Relaxed structures from a DFT study of one Sr atom on free-standing graphene with a divacancy whose 4 rim atoms are replaced by N

They can include metastable forms and reference structures, such as a clean host or a free molecule. Learned potentials proposed many of the starting structures, and made any amorphous part.

A slab (C66N4Sr), relaxed in r2SCAN+rVV10:
71
Lattice="14.7285 0 0 -7.3642 12.7552 0 0 0 14" pbc="T T F"
C 4.308 4.612 6.125
C 1.838 6.038 6.124
C 4.296 6.022 6.096
C 6.754 6.01 6.134
C 0.608 6.746 6.149
C 3.065 6.733 6.096
C 5.523 6.718 6.105
C 3.054 8.144 6.106
C 5.507 8.128 6.128
C 4.283 8.835 6.129
C 1.826 8.855 6.135
C 9.217 0.344 6.239
C 6.747 0.356 6.223
C 4.306 1.791 6.239
C 6.765 1.771 6.208
C 3.08 2.513 6.245
C 5.538 2.486 6.192
C 8.005 2.472 6.216
C 0.634 3.925 6.243
C 3.078 3.921 6.165
C 5.535 3.901 6.151
C 7.996 3.887 6.194
C -0.604 4.626 6.235
C 1.854 4.628 6.164
C 6.763 4.598 6.152
C 9.226 4.586 6.211
C 11.675 4.601 6.247
C -3.067 6.023 6.218
C -0.619 6.04 6.189
C 9.213 6.01 6.193
C -1.851 6.746 6.203
C 7.981 6.716 6.167
C 10.429 6.733 6.212
C 7.966 8.13 6.202
C -4.313 8.155 6.235
C -1.864 8.17 6.213
C 0.598 8.158 6.151
C 6.728 8.831 6.201
C -0.634 8.869 6.193
C 4.281 10.244 6.202
C -0.644 10.284 6.212
C 1.824 10.271 6.17
C 0.596 10.985 6.196
C 3.055 10.965 6.205
C 0.614 12.4 6.216
C 4.287 0.378 6.282
C 9.24 1.761 6.257
C 10.488 2.448 6.304
C -1.818 3.903 6.279
C 10.458 3.873 6.259
C -3.097 8.884 6.254
C 9.18 8.854 6.255
C 6.745 10.232 6.333
C -3.127 10.308 6.303
C -1.878 10.995 6.26
C 5.486 10.958 6.334
C -1.855 12.413 6.251
C 3.075 12.379 6.257
C 11.701 0.284 6.376
C 11.734 1.728 6.389
C 1.876 1.798 6.381
C 0.617 2.525 6.38
C 12.968 2.479 6.397
C -5.607 10.277 6.374
C -4.373 11.028 6.389
C -4.34 12.472 6.398
N 1.888 0.444 6.523
N -0.561 1.858 6.522
N 7.922 10.898 6.483
N 5.475 12.311 6.484
Sr 7.352 12.737 7.904

A slab (C66N4), relaxed in r2SCAN+rVV10:
70
Lattice="14.7285 0 0 -7.3642 12.7552 0 0 0 14" pbc="T T F"
N 1.867 0.423 6.819
C 1.865 1.745 6.842
N -0.57 1.83 6.819
C 0.576 2.489 6.842
C 4.302 1.788 6.937
C 3.076 2.495 6.911
C 12.98 2.474 6.923
C 0.62 3.913 6.912
C 3.076 3.909 6.933
C -0.605 4.621 6.939
C 1.845 4.619 6.934
C -4.35 12.48 6.922
C 9.218 0.342 7.031
C 4.284 0.378 6.95
C 6.75 0.355 7.001
C 11.74 1.724 7.006
C 6.769 1.771 6.993
C 9.242 1.753 7.023
C 10.502 2.439 7.01
C 5.541 2.486 6.966
C 8.008 2.467 7.008
C -1.817 3.9 6.952
C 5.535 3.895 6.972
C 7.998 3.885 7.006
C 10.467 3.873 6.999
C 4.301 4.607 6.96
C 6.768 4.595 6.997
C 9.231 4.586 7.01
C 11.676 4.6 6.989
C -3.07 6.025 7.003
C -0.619 6.043 6.968
C 1.837 6.03 6.961
C 4.295 6.023 6.981
C 6.758 6.013 7.013
C 9.214 6.007 7.022
C -1.852 6.749 6.995
C 0.604 6.743 6.974
C 3.067 6.733 6.981
C 5.524 6.726 7.008
C 7.981 6.713 7.033
C 10.431 6.731 7.021
C 3.06 8.148 7.008
C 5.516 8.137 7.037
C -4.315 8.155 7.033
C -1.87 8.17 7.01
C 0.593 8.16 6.998
C 4.286 8.847 7.037
C -3.105 8.882 7.025
C -0.637 8.87 7.007
C 1.826 8.86 7.013
C -3.141 10.316 7.011
C -0.647 10.289 7.01
C 1.821 10.269 7.033
C -4.379 11.031 7.007
C -1.881 11.002 6.999
C 0.593 10.984 7.022
C -1.857 12.413 6.988
C 0.611 12.4 7.02
C 11.711 0.276 7.084
C 7.966 8.135 7.06
C 6.741 8.843 7.073
C 9.179 8.855 7.059
C -5.619 10.282 7.085
C 4.285 10.261 7.073
C 6.785 10.266 7.149
C 3.06 10.968 7.059
C 5.496 11.01 7.149
C 3.077 12.378 7.058
N 7.93 10.925 7.181
N 5.494 12.332 7.181
